Relaxed point defects in AlSiCN (P3m1)

Each is one defect in a periodic cell, named by the atoms that it adds and removes. Nearby atoms may have rearranged, and its site needn't be the most stable one. Unless it was free, the lattice is the bulk crystal's, which may come from another functional.

One interstitial Cu atom (Al16C16CuN16Si16, charge -1), loosely relaxed in r2SCAN:
65
Lattice="7.7269 2.6767 -5.0218 -1.5454 8.03 -5.0218 7.7269 2.6767 5.0218" pbc="T T T"
Al 6.171 10.683 -10.017
Si 7.735 9.722 -7.679
Si 4.615 9.805 -7.596
C 6.12 10.662 -7.134
C 9.35 10.66 -7.128
C 4.624 8.032 -7.024
C 7.723 8.001 -7.027
Al 6.153 5.369 -5.019
Al 9.287 5.373 -4.996
Al 1.584 8.007 -5.002
Al 7.727 8.024 -5.012
Al 4.662 8.052 -5.026
Al 10.799 8.065 -5.029
Al 12.324 10.704 -5.029
Al 9.169 10.766 -4.956
N 4.641 4.457 -4.361
N 7.711 4.47 -4.415
N 0.017 7.094 -4.419
N 3.142 7.108 -4.397
N 6.187 7.135 -4.361
N 9.276 7.164 -4.389
N 4.686 9.835 -4.356
N 10.777 9.838 -4.363
N 12.341 12.474 -4.389
N 7.726 9.704 -4.245
Si 7.657 4.5 -2.652
Si 10.9 4.498 -2.656
Si 1.555 4.436 -2.557
Si 4.629 4.449 -2.555
Si 3.123 7.119 -2.584
Si 6.188 7.149 -2.555
Si 9.27 7.16 -2.573
Si 12.354 7.159 -2.557
Si 4.662 9.818 -2.557
Si 10.807 9.82 -2.56
Si 13.884 9.811 -2.558
Si 3.113 1.797 -2.494
Si 7.727 9.787 -2.494
C 9.278 5.428 -2.108
C 1.543 2.673 -1.96
C 4.656 2.69 -1.96
C 3.094 5.345 -2.007
C 6.163 5.363 -1.997
C 12.385 5.37 -2.005
C 4.645 8.031 -2.007
C 7.726 8.004 -1.96
C 10.81 8.039 -2.003
C 13.873 8.05 -1.958
C 9.275 10.704 -1.964
Cu 9.278 3.564 -1.465
Al 4.697 2.702 0.004
Al 6.158 5.366 0.02
Al 12.367 5.357 0.01
Al 7.735 7.963 0.003
Al 10.811 7.996 -0.004
Al 7.839 2.742 0.062
Al 9.271 5.224 0.061
N 3.135 1.791 0.604
N 4.613 4.483 0.66
N 6.151 7.146 0.66
N 9.28 7.083 0.666
N 7.618 4.524 0.778
N 10.913 4.516 0.777
Si 7.695 4.478 2.531
C 7.729 2.679 3.061

One interstitial Cu atom (Al16C16CuN16Si16, atomic moments summing to 0.5 μB), loosely relaxed in r2SCAN:
65
Lattice="7.7269 2.6767 -5.0218 -1.5454 8.03 -5.0218 7.7269 2.6767 5.0218" pbc="T T T"
Si 7.732 9.716 -7.666
Si 4.613 9.8 -7.591
C 6.125 10.671 -7.092
C 9.338 10.667 -7.09
C 4.63 8.028 -7.02
C 7.724 7.999 -7.02
Al 6.157 5.367 -5.027
Al 9.28 5.367 -5.012
Al 1.572 8.014 -5.014
Al 4.649 8.039 -5.021
Al 7.726 8.022 -5.012
Al 10.812 8.044 -5.022
Al 12.348 10.704 -5.022
Al 13.899 13.369 -5.012
Al 9.244 10.722 -4.943
N 4.638 4.46 -4.363
N 7.713 4.469 -4.407
N 0.009 7.109 -4.408
N 3.12 7.121 -4.382
N 6.183 7.136 -4.363
N 9.277 7.151 -4.378
N 4.655 9.819 -4.355
N 10.809 9.819 -4.358
N 12.353 12.48 -4.378
N 7.728 9.743 -4.289
Si 1.553 4.446 -2.552
Si 4.627 4.454 -2.558
Si 7.646 4.507 -2.642
Si 10.905 4.505 -2.644
Si 3.123 7.119 -2.574
Si 6.183 7.149 -2.558
Si 9.273 7.164 -2.569
Si 12.36 7.153 -2.558
Si 4.652 9.814 -2.552
Si 10.818 9.814 -2.553
Si 13.893 9.808 -2.558
Si 3.105 1.789 -2.515
Si 7.728 9.798 -2.515
C 9.274 5.418 -2.07
C 1.545 2.673 -1.98
C 4.647 2.685 -1.979
C 3.092 5.345 -1.999
C 6.157 5.367 -1.996
C 12.388 5.37 -1.998
C 4.643 8.031 -1.999
C 7.725 8.015 -1.978
C 10.815 8.036 -1.998
C 13.886 8.042 -1.976
C 9.277 10.703 -1.981
Cu 9.276 3.566 -1.434
Al 4.674 2.694 -0.005
Al 6.165 5.362 0.014
Al 12.369 5.357 0.01
Al 7.731 7.988 -0.005
Al 10.816 8.013 0
Al 7.764 2.697 0.078
Al 9.272 5.31 0.078
N 3.119 1.79 0.614
N 4.625 4.469 0.659
N 7.659 4.5 0.733
N 10.88 4.494 0.733
N 6.168 7.143 0.658
N 9.277 7.118 0.667
Si 7.706 4.473 2.508
C 7.729 2.679 3.042

One interstitial Cu atom (Al39C39CuN39Si39, charge +1), relaxed in r2SCAN:
157
Lattice="10.8176 2.6767 5.0218 6.1815 5.3533 -10.0437 -1.5454 8.03 10.0437" pbc="T T T"
Si 6.092 7.188 -7.659
C 6.137 5.33 -7.053
Cu 7.726 6.246 -6.362
Al 10.826 8.04 -5.012
Al 13.903 8.032 -5.021
Al 6.118 5.321 -4.91
Al 9.331 5.321 -4.908
Al 7.723 8.101 -4.911
N 4.594 4.442 -4.351
N 12.361 7.137 -4.367
N 7.724 4.446 -4.345
N 6.162 7.15 -4.345
N 9.285 7.15 -4.344
Si 12.354 7.137 -2.556
Si 15.422 7.122 -2.561
Si 4.634 9.815 -2.56
Si 10.813 9.818 -2.555
Si 13.886 9.815 -2.565
Si 4.618 4.455 -2.542
Si 7.725 4.457 -2.533
Si 6.172 7.144 -2.534
Si 9.276 7.144 -2.533
Si 7.727 9.835 -2.542
C 4.636 2.674 -2.002
C 3.083 5.354 -1.991
C 6.173 5.353 -2
C 9.275 5.353 -1.997
C 12.366 5.355 -1.99
C 4.631 8.033 -1.989
C 7.723 8.039 -2
C 10.816 8.035 -1.989
C 13.896 8.031 -1.999
C 6.177 10.708 -2.002
C 9.272 10.714 -1.993
C 12.354 10.711 -1.999
Al 1.544 2.691 -0.012
Al 4.657 2.687 -0.018
Al 3.087 5.359 0.007
Al 6.179 5.357 0.008
Al 9.274 5.353 0.012
Al 12.362 5.353 0.011
Al 4.629 8.03 0.01
Al 7.726 8.032 0.008
Al 10.816 8.033 0.01
Al 13.885 8.032 0.003
Al 6.179 10.686 -0.018
Al 9.278 10.707 0.006
Al 12.359 10.708 0.005
Al 15.438 10.714 0.007
N 3.102 1.792 0.619
N 7.723 4.462 0.649
N 6.181 12.479 0.618
N 1.542 4.465 0.658
N 4.634 4.463 0.652
N 10.816 4.462 0.655
N 3.088 7.139 0.658
N 6.18 7.142 0.652
N 9.269 7.14 0.65
N 12.355 7.137 0.658
N 4.635 9.815 0.654
N 7.728 9.817 0.652
N 10.818 9.815 0.657
N 13.904 9.813 0.655
N 9.28 12.491 0.658
N 12.366 12.491 0.654
N 15.452 12.494 0.653
Si 3.176 1.836 2.386
Si 6.181 12.394 2.385
Si 6.2 1.783 2.459
Si 1.542 4.495 2.462
Si 4.642 4.48 2.459
Si 7.724 4.464 2.458
Si 10.816 4.462 2.461
Si 3.088 7.144 2.464
Si 6.182 7.144 2.462
Si 9.271 7.138 2.459
Si 12.358 7.139 2.463
Si 4.625 9.804 2.46
Si 7.738 9.804 2.46
Si 10.824 9.812 2.464
Si 13.907 9.814 2.467
Si 9.304 12.477 2.462
Si 12.372 12.489 2.462
C 1.543 2.725 2.992
C 4.663 2.694 3.024
C 7.733 2.679 3.021
C 3.092 5.361 3.024
C 6.183 5.361 3.02
C 9.268 5.355 3.009
C 12.363 5.354 3.019
C 1.542 8.03 3.027
C 4.633 8.03 3.023
C 7.729 8.029 3.021
C 10.815 8.029 3.023
C 3.086 10.701 3.028
C 6.182 10.678 3.025
C 9.278 10.701 3.025
C 12.365 10.706 3.026
C 7.77 13.36 2.994
C 10.829 13.384 3.026
C 13.912 13.384 3.023
Al -0.012 5.371 5.027
Al 3.099 5.373 5.025
Al 6.177 5.361 5.023
Al 9.248 5.367 4.996
Al 1.541 8.031 5.028
Al 4.635 8.033 5.025
Al 7.723 8.033 5.024
Al 10.814 8.032 5.023
Al 3.079 10.692 5.029
Al 6.181 10.697 5.03
Al 9.281 10.693 5.027
Al 12.363 10.706 5.028
Al 10.835 13.383 5.028
Al 13.907 13.38 5.024
N 10.801 4.47 5.639
N 1.545 4.508 5.692
N 4.633 4.467 5.677
N 7.72 4.464 5.672
N 3.092 7.147 5.677
N 6.18 7.142 5.675
N 9.268 7.14 5.673
N 1.539 9.81 5.68
N 4.634 9.817 5.675
N 7.728 9.817 5.678
N 10.82 9.811 5.679
N 9.309 12.47 5.696
N 12.368 12.489 5.68
N 13.901 15.165 5.678
Si -0.002 7.141 7.484
Si 3.094 7.143 7.484
Si 6.179 7.143 7.484
Si 9.261 7.155 7.48
Si 1.543 9.812 7.485
Si 4.637 9.817 7.484
Si 7.725 9.82 7.489
Si 10.816 9.818 7.487
Si 9.285 12.484 7.508
Si 12.36 12.488 7.488
C 9.241 5.369 8.045
C 1.546 8.028 8.042
C 4.636 8.036 8.044
C 7.722 8.038 8.044
C 10.811 8.036 8.048
C 6.18 10.707 8.054
C 9.272 10.705 8.053
Al 1.56 8.023 10.032
Al 4.643 8.031 10.044
Al 7.725 8.034 10.047
Al 6.186 10.705 10.052
Al 9.271 10.708 10.053
N 4.638 9.814 10.698
N 7.728 9.814 10.7
N 10.814 9.821 10.701
Si 7.73 9.814 12.505
C 9.272 10.708 13.063
Al 9.257 10.7 15.053

One interstitial Na atom (Al16C16N16NaSi16, charge +1), loosely relaxed in r2SCAN:
65
Lattice="7.7269 2.6767 -5.0218 -1.5454 8.03 -5.0218 7.7269 2.6767 5.0218" pbc="T T T"
Si 4.623 9.801 -7.599
Si 7.722 9.769 -7.624
C 4.648 8.026 -7.019
C 7.724 8.021 -7.018
C 6.144 10.691 -7.026
C 9.305 10.687 -7.026
Al 3.11 5.373 -5.026
Al 6.172 5.359 -5.034
Al 1.549 8.027 -5.033
Al 4.628 8.003 -5.027
Al 7.725 8.031 -5.025
Al 6.028 10.619 -4.909
Al 9.431 10.615 -4.913
N 4.633 4.459 -4.374
N 7.717 4.466 -4.393
N 3.093 7.136 -4.375
N 6.181 7.141 -4.374
N 9.28 7.146 -4.384
N -0.01 7.152 -4.39
N 7.729 9.824 -4.382
N 12.359 12.479 -4.385
N 4.548 9.758 -4.337
N 10.914 9.758 -4.334
Si 4.63 4.458 -2.568
Si 7.679 4.488 -2.605
Si 10.854 4.487 -2.603
Si 3.108 7.128 -2.569
Si 6.18 7.142 -2.568
Si 12.373 7.134 -2.565
Si 9.276 7.155 -2.577
Si 7.729 9.813 -2.566
Si 13.917 9.807 -2.564
Si 1.551 4.489 -2.533
Si 4.613 9.795 -2.533
Si 10.852 9.793 -2.533
C 1.544 2.683 -2.028
C 4.633 2.673 -2.014
C 3.099 5.353 -1.991
C 6.163 5.362 -2.013
C 9.267 5.393 -2.004
C 12.368 5.36 -1.997
C 4.641 8.022 -1.991
C 7.727 8.034 -2.014
C 10.826 8.02 -1.997
C 13.908 8.03 -2.008
C 6.174 10.703 -2.028
C 9.285 10.699 -2.025
Na 9.271 3.569 -0.86
Al 1.533 2.685 -0.017
Al 4.61 2.667 -0.019
Al 3.123 5.321 0
Al 6.185 5.351 -0.011
Al 12.361 5.353 -0.003
Al 4.68 8.017 -0.001
Al 7.721 8.056 -0.019
Al 9.271 5.529 0.111
N 3.073 1.785 0.631
N 4.656 4.435 0.649
N 7.736 4.455 0.639
N 10.81 4.454 0.64
N 6.213 7.132 0.649
N 9.276 7.241 0.685
Si 7.721 4.464 2.456
Si 10.82 4.46 2.455
Al 7.713 2.682 5.005

One interstitial O atom (Al16C16N16OSi16, charge -2), loosely relaxed in r2SCAN:
65
Lattice="7.7269 2.6767 -5.0218 -1.5454 8.03 -5.0218 7.7269 2.6767 5.0218" pbc="T T T"
Al 6.202 10.699 -10.022
Si 4.626 9.814 -7.626
Si 7.747 9.827 -7.601
C 6.138 10.671 -7.133
C 9.36 10.669 -7.137
C 4.632 8.043 -7.043
C 7.736 8.029 -7.043
Al 9.164 10.782 -5.051
Al 6.191 5.361 -5.005
Al 1.584 8.021 -5.011
Al 7.738 8.011 -5.037
Al 4.678 8.056 -5.042
Al 10.804 8.07 -5.047
Al 12.333 10.719 -5.047
N 4.663 4.469 -4.369
N 7.74 4.467 -4.387
N 0.031 7.119 -4.396
N 3.155 7.114 -4.427
N 6.2 7.13 -4.369
N 9.289 7.159 -4.413
N 4.692 9.836 -4.378
N 10.79 9.844 -4.388
N 12.364 12.486 -4.413
N 7.736 9.66 -4.263
Si 1.561 4.446 -2.579
Si 4.659 4.454 -2.561
Si 7.759 4.456 -2.565
Si 10.829 4.457 -2.58
Si 3.139 7.124 -2.624
Si 6.212 7.142 -2.561
Si 9.28 7.168 -2.605
Si 12.36 7.158 -2.567
Si 4.669 9.827 -2.578
Si 10.811 9.832 -2.582
Si 13.901 9.828 -2.566
Si 3.126 1.809 -2.533
Si 7.735 9.792 -2.53
C 9.295 5.43 -2.112
C 1.553 2.68 -1.975
C 4.669 2.693 -1.961
C 3.113 5.351 -2.027
C 6.196 5.358 -2.004
C 12.381 5.367 -2.023
C 4.661 8.031 -2.027
C 7.741 8.013 -1.96
C 10.817 8.048 -2.022
C 13.881 8.059 -1.957
C 9.282 10.716 -1.984
O 9.283 3.576 -0.583
Al 1.574 2.683 0.021
Al 4.689 2.696 0.015
Al 7.858 2.751 -0.029
Al 9.285 5.223 -0.03
Al 6.155 5.382 0.005
Al 12.397 5.373 -0.017
Al 7.748 7.995 0.016
Al 10.828 8.001 -0.021
N 3.135 1.787 0.625
N 4.611 4.49 0.648
N 9.293 7.099 0.643
N 6.155 7.165 0.649
N 7.591 4.553 0.761
N 10.967 4.55 0.756
Si 7.704 4.488 2.495
C 7.739 2.688 3.047

One interstitial O atom (Al16C16N16OSi16), loosely relaxed in r2SCAN:
65
Lattice="7.7269 2.6767 -5.0218 -1.5454 8.03 -5.0218 7.7269 2.6767 5.0218" pbc="T T T"
Si 7.669 9.783 -7.677
Si 4.622 9.823 -7.582
C 9.263 10.661 -7.364
C 4.643 8.044 -7.01
C 7.705 8.039 -7.04
O 9.258 11.276 -6.076
Al 6.172 5.361 -5.027
Al 9.239 5.393 -5.011
Al 4.649 8.046 -5.027
Al 1.535 8.059 -5.048
Al 7.722 8.058 -5.031
Al 10.809 8.053 -5.03
Al 12.333 10.708 -5.03
N 4.641 4.466 -4.372
N 7.713 4.467 -4.371
N -0.028 7.135 -4.446
N 3.096 7.13 -4.443
N 6.184 7.145 -4.376
N 9.261 7.174 -4.374
N 4.637 9.825 -4.372
Al 9.262 10.784 -4.435
N 12.334 12.491 -4.372
N 7.675 9.798 -4.308
N 10.847 9.795 -4.307
Si 3.129 7.099 -2.651
Si 1.526 4.471 -2.569
Si 4.648 4.464 -2.564
Si 7.722 4.469 -2.57
Si 10.806 4.473 -2.64
Si 6.177 7.138 -2.568
Si 9.262 7.146 -2.57
Si 12.354 7.142 -2.573
Si 4.615 9.823 -2.571
Si 13.895 9.814 -2.569
Si 3.079 1.892 -2.454
Si 7.661 9.795 -2.515
Si 10.858 9.79 -2.513
C 9.259 10.724 -2.07
C 1.497 2.712 -1.955
C 4.663 2.706 -1.956
C 7.728 2.678 -2.019
C 3.09 5.35 -2.019
C 6.181 5.363 -2.003
C 9.267 5.361 -2.034
C 12.342 5.359 -2.03
C 4.619 8.03 -2.017
C 7.714 8.021 -1.991
C 10.808 8.016 -1.989
C 13.892 8.034 -2.008
Al 4.653 2.714 0.009
Al 7.738 2.685 -0.011
Al 9.289 5.346 -0.013
Al 12.324 5.346 -0.011
Al 6.181 5.365 -0.001
Al 15.413 5.367 -0.006
Al 7.714 8.015 -0.012
Al 10.812 8.006 -0.006
N 3.083 1.846 0.564
N 4.631 4.49 0.647
N 7.731 4.467 0.647
N 6.167 7.148 0.647
N 9.255 7.145 0.648
N 10.806 4.628 0.832
Si 7.715 4.472 2.461
C 7.692 2.691 3.034

One interstitial O atom (Al16C16N16OSi16, charge +2, atomic moments summing to 1.3 μB), loosely relaxed in r2SCAN:
65
Lattice="7.7269 2.6767 -5.0218 -1.5454 8.03 -5.0218 7.7269 2.6767 5.0218" pbc="T T T"
Si 7.58 9.756 -7.726
Si 4.606 9.821 -7.594
C 9.26 10.713 -7.294
C 4.643 8.053 -7.001
C 7.714 8.057 -7.036
O 9.165 10.784 -6.014
Al 1.523 8.042 -5.107
Al 6.159 5.365 -5.029
Al 9.213 5.393 -5.035
Al 4.652 8.059 -5.029
Al 7.706 8.058 -5.017
Al 10.8 8.052 -5.02
Al 12.332 10.709 -5.019
N -0.036 7.145 -4.455
N 4.626 4.468 -4.374
N 7.701 4.475 -4.371
N 3.077 7.145 -4.448
N 6.169 7.141 -4.372
N 9.251 7.165 -4.372
N 4.62 9.832 -4.375
N 12.329 12.493 -4.37
N 7.629 9.777 -4.267
N 10.866 9.783 -4.285
Al 9.248 10.72 -4.299
Si 10.794 4.613 -2.704
Si 3.193 7.078 -2.692
Si 1.52 4.47 -2.587
Si 4.637 4.471 -2.577
Si 7.7 4.476 -2.581
Si 6.173 7.131 -2.575
Si 9.25 7.159 -2.573
Si 12.347 7.156 -2.58
Si 4.615 9.829 -2.584
Si 13.884 9.819 -2.579
Si 3.066 1.892 -2.496
Si 7.622 9.781 -2.496
Si 10.878 9.779 -2.507
C 9.251 10.718 -2.1
C 1.497 2.713 -1.977
C 4.638 2.712 -1.975
C 7.715 2.692 -2.021
C 3.062 5.372 -2.016
C 6.161 5.364 -2.001
C 9.254 5.354 -2.021
C 12.332 5.351 -2.015
C 4.605 8.042 -2.014
C 7.698 8.01 -1.976
C 10.8 8.011 -1.981
C 13.891 8.04 -2.006
Al 4.649 2.71 -0.01
Al 7.725 2.683 0.001
Al 6.167 5.361 0.002
Al 9.264 5.351 0.001
Al 12.328 5.354 0.005
Al 15.389 5.384 -0.014
Al 7.703 8 -0.01
Al 10.801 8.002 -0.009
N 3.066 1.811 0.566
N 4.617 4.474 0.648
N 7.716 4.465 0.644
N 6.159 7.147 0.65
N 9.25 7.144 0.644
N 10.799 4.566 0.758
Si 7.708 4.473 2.449
C 7.672 2.7 3.043

One interstitial O atom (Al39C39N39OSi39, charge -1, atomic moments summing to 0.8 μB), relaxed in r2SCAN:
157
Lattice="10.8176 2.6767 5.0218 6.1815 5.3533 -10.0437 -1.5454 8.03 10.0437" pbc="T T T"
Si 6.183 7.139 -7.612
C 6.147 5.329 -7.118
O 7.719 6.243 -5.552
Al 6.257 5.396 -5.021
Al 9.193 5.393 -5.036
Al 7.718 7.94 -5.033
Al 10.845 8.046 -5.012
Al 13.906 8.029 -5.027
N 4.662 4.472 -4.379
N 12.379 7.141 -4.365
N 7.726 4.311 -4.267
N 6.048 7.211 -4.266
N 9.39 7.207 -4.27
Si 4.655 4.468 -2.573
Si 12.358 7.141 -2.553
Si 15.431 7.124 -2.586
Si 4.634 9.811 -2.558
Si 7.725 9.788 -2.575
Si 10.821 9.812 -2.556
Si 13.91 9.81 -2.559
Si 7.726 4.432 -2.523
Si 9.289 7.148 -2.523
Si 6.154 7.15 -2.523
C 4.641 2.678 -2.009
C 3.1 5.353 -2.007
C 6.183 5.354 -1.97
C 9.266 5.353 -1.968
C 12.355 5.352 -2.002
C 4.608 8.043 -1.952
C 7.722 8.023 -1.969
C 10.835 8.042 -1.955
C 13.906 8.026 -2.001
C 6.185 10.698 -2.008
C 9.266 10.695 -2.01
C 12.365 10.708 -2
Al 1.547 2.687 0.004
Al 4.641 2.681 -0.011
Al 3.096 5.363 -0.01
Al 6.181 5.354 0.015
Al 9.274 5.35 0.017
Al 12.367 5.351 0.001
Al 4.626 8.036 0.027
Al 7.727 8.027 0.016
Al 10.831 8.03 0.026
Al 13.929 8.032 0.005
Al 6.182 10.698 -0.009
Al 9.273 10.694 -0.012
Al 12.353 10.708 0.003
Al 15.416 10.725 0.008
Al 4.632 13.375 0.004
N 3.101 1.788 0.619
N 1.544 4.491 0.62
N 6.186 12.478 0.619
N 9.297 12.474 0.621
N 4.632 4.462 0.655
N 7.725 4.459 0.666
N 10.823 4.457 0.658
N 3.081 7.14 0.661
N 6.177 7.139 0.668
N 9.276 7.137 0.665
N 12.377 7.133 0.657
N 4.632 9.821 0.658
N 7.727 9.814 0.655
N 10.814 9.816 0.66
N 13.881 9.818 0.658
N 12.364 12.494 0.654
N 15.438 12.508 0.655
Si 3.093 1.784 2.431
Si 1.543 4.49 2.43
Si 6.188 12.488 2.431
Si 9.298 12.476 2.43
Si 6.175 1.781 2.462
Si 4.63 4.46 2.463
Si 7.724 4.462 2.468
Si 10.823 4.457 2.465
Si 3.088 7.141 2.467
Si 6.18 7.14 2.472
Si 9.273 7.136 2.467
Si 12.375 7.132 2.462
Si 4.634 9.822 2.465
Si 7.727 9.818 2.463
Si 10.816 9.811 2.466
Si 13.905 9.818 2.467
Si 12.369 12.493 2.464
C 1.546 2.726 2.922
C 7.774 13.357 2.927
C 4.635 2.676 3.022
C 7.724 2.676 3.016
C 12.369 5.349 3.021
C 3.089 5.36 3.019
C 6.177 5.354 3.024
C 9.274 5.35 3.019
C 1.538 8.028 3.022
C 4.633 8.035 3.023
C 7.728 8.031 3.024
C 10.823 8.024 3.016
C 3.08 10.701 3.018
C 6.182 10.707 3.023
C 9.276 10.701 3.021
C 12.356 10.707 3.025
C 10.826 13.379 3.018
C 13.912 13.386 3.021
Al 0.006 5.334 5.024
Al 3.081 5.328 5.025
Al 6.186 5.357 5.025
Al 9.27 5.353 5.016
Al 1.547 8.025 5.024
Al 4.63 8.013 5.026
Al 7.731 8.021 5.026
Al 10.809 8.042 5.015
Al 3.102 10.718 5.025
Al 6.18 10.664 5.033
Al 9.255 10.724 5.028
Al 12.353 10.708 5.027
Al 10.795 13.386 5.027
Al 13.897 13.375 5.018
N 10.811 4.464 5.642
N 13.891 15.155 5.648
N 1.543 4.427 5.663
N 4.651 4.476 5.679
N 7.728 4.46 5.673
N 3.086 7.121 5.67
N 6.185 7.135 5.676
N 9.276 7.133 5.672
N 1.551 9.813 5.669
N 4.627 9.785 5.676
N 7.733 9.79 5.681
N 10.806 9.823 5.674
N 9.244 12.506 5.668
N 12.351 12.49 5.674
Si 0.004 7.13 7.479
Si 3.09 7.126 7.478
Si 6.186 7.136 7.485
Si 9.276 7.133 7.483
Si 1.552 9.812 7.478
Si 4.639 9.807 7.485
Si 7.724 9.81 7.491
Si 10.805 9.821 7.483
Si 9.251 12.503 7.475
Si 12.352 12.488 7.483
C 9.273 5.35 8.041
C 1.55 8.026 8.036
C 4.635 8.021 8.036
C 7.732 8.025 8.045
C 10.814 8.038 8.037
C 9.265 10.715 8.044
C 6.18 10.675 8.089
Al 1.557 8.023 10.043
Al 4.644 8.028 10.033
Al 7.724 8.036 10.047
Al 9.276 10.704 10.045
Al 6.181 10.699 10.069
N 4.63 9.809 10.699
N 7.731 9.816 10.704
N 10.82 9.806 10.692
Si 7.729 9.816 12.51
C 9.278 10.701 13.064

One interstitial O atom (Al39C39N39OSi39, charge +1, atomic moments summing to 0.6 μB), loosely relaxed in r2SCAN:
157
Lattice="10.8176 2.6767 5.0218 6.1815 5.3533 -10.0437 -1.5454 8.03 10.0437" pbc="T T T"
Si 6.184 7.146 -7.586
C 6.198 5.349 -7.032
O 9.269 6.019 -6.415
Al 6.186 5.36 -5.025
Al 13.902 8.035 -5.019
Al 7.71 8.076 -4.987
Al 10.834 8.078 -4.983
Al 9.271 5.468 -4.661
N 4.647 4.463 -4.366
N 7.726 4.474 -4.367
N 6.188 7.141 -4.368
N 12.356 7.142 -4.366
N 9.272 7.275 -4.269
Si 4.637 4.464 -2.555
Si 6.179 7.146 -2.555
Si 12.369 7.147 -2.552
Si 15.445 7.139 -2.564
Si 4.632 9.815 -2.571
Si 7.722 9.829 -2.561
Si 10.828 9.835 -2.555
Si 13.911 9.823 -2.561
Si 7.709 4.461 -2.542
Si 9.276 7.216 -2.491
C 4.635 2.679 -1.981
C 3.095 5.354 -1.998
C 6.18 5.361 -1.994
C 9.271 5.382 -2.036
C 12.364 5.364 -1.993
C 4.635 8.033 -2.003
C 13.914 8.039 -1.996
C 7.707 8.052 -1.969
C 10.844 8.056 -1.967
C 6.174 10.707 -2.016
C 9.273 10.71 -2.012
C 12.371 10.722 -1.998
Al 1.547 2.671 0.023
Al 4.635 2.673 0.022
Al 3.088 5.358 0
Al 6.181 5.356 0.006
Al 9.275 5.357 -0.004
Al 12.373 5.352 0.01
Al 4.625 8.018 -0.003
Al 7.72 8.028 0.021
Al 10.838 8.02 0.023
Al 13.917 8.03 0.009
Al 6.164 10.663 -0.035
Al 9.288 10.663 -0.031
Al 12.373 10.707 0.001
Al 15.456 10.71 0.003
N 7.73 4.466 0.647
N 10.819 4.472 0.65
N 9.275 7.135 0.649
N 4.617 9.796 0.645
N 7.725 9.816 0.645
N 6.13 12.442 0.59
N 9.323 12.443 0.59
N 12.372 12.493 0.649
N 15.453 12.495 0.645
N 1.544 4.466 0.656
N 4.634 4.467 0.656
N 3.079 7.137 0.653
N 6.174 7.138 0.655
N 12.38 7.128 0.664
N 10.836 9.8 0.651
N 13.915 9.814 0.651
N 3.092 1.755 0.772
Si 7.729 9.785 2.448
Si 6.053 12.347 2.364
Si 9.402 12.346 2.363
Si 6.178 1.79 2.457
Si 3.09 2.054 2.535
Si 1.521 4.522 2.461
Si 4.655 4.518 2.462
Si 7.732 4.463 2.459
Si 10.819 4.463 2.461
Si 3.08 7.142 2.462
Si 6.182 7.144 2.461
Si 9.277 7.126 2.461
Si 12.378 7.121 2.471
Si 4.608 9.77 2.453
Si 10.849 9.767 2.456
Si 13.915 9.814 2.458
Si 12.374 12.49 2.455
C 7.728 12.954 2.77
C 7.722 2.675 3.021
C 1.504 2.761 3.047
C 9.276 5.348 3.026
C 12.373 5.34 3.042
C 3.087 5.367 3.027
C 6.2 5.374 3.024
C 1.539 8.043 3.019
C 4.624 8.009 3.027
C 7.734 8.019 3.019
C 10.833 7.999 3.023
C 6.151 10.629 3.011
C 9.306 10.629 3.011
C 3.088 10.706 3.016
C 12.367 10.703 3.016
C 10.802 13.378 3.01
C 13.907 13.388 3.018
C 4.676 2.757 3.05
Al 10.793 2.678 4.996
Al -0.008 5.376 5.027
Al 3.091 5.375 5.036
Al 6.193 5.374 5.026
Al 9.275 5.359 5.028
Al 1.545 8.04 5.023
Al 4.634 8.04 5.031
Al 7.731 8.04 5.022
Al 10.816 8.036 5.023
Al 3.091 10.711 5.023
Al 6.182 10.715 5.015
Al 9.27 10.717 5.014
Al 12.358 10.711 5.02
Al 10.812 13.392 5.016
Al 13.9 13.383 5.02
N 1.536 4.495 5.68
N 4.649 4.498 5.683
N 7.73 4.466 5.673
N 10.823 4.457 5.678
N 9.274 7.144 5.672
N 3.086 7.155 5.682
N 6.187 7.154 5.67
N 1.552 9.817 5.687
N 4.638 9.83 5.676
N 7.727 9.831 5.664
N 10.81 9.826 5.671
N 9.272 12.506 5.674
N 12.351 12.497 5.669
N 13.899 15.169 5.672
Si -0.001 7.144 7.489
Si 3.09 7.148 7.49
Si 6.189 7.149 7.477
Si 9.271 7.148 7.481
Si 1.551 9.81 7.497
Si 4.636 9.822 7.483
Si 7.727 9.826 7.476
Si 10.808 9.837 7.48
Si 9.288 12.495 7.501
Si 12.357 12.5 7.478
C 9.278 5.357 8.043
C 4.643 8.038 8.03
C 7.729 8.043 8.038
C 10.8 8.064 8.045
C 6.181 10.712 8.047
C 9.265 10.721 8.048
C 1.545 8.033 8.076
Al 4.661 8.032 10.017
Al 7.731 8.036 10.038
Al 6.181 10.71 10.05
Al 1.545 7.996 10.092
Al 9.272 10.715 10.053
N 4.631 9.812 10.699
N 7.725 9.818 10.691
N 10.819 9.832 10.702
Si 7.724 9.818 12.497
C 9.266 10.711 13.052
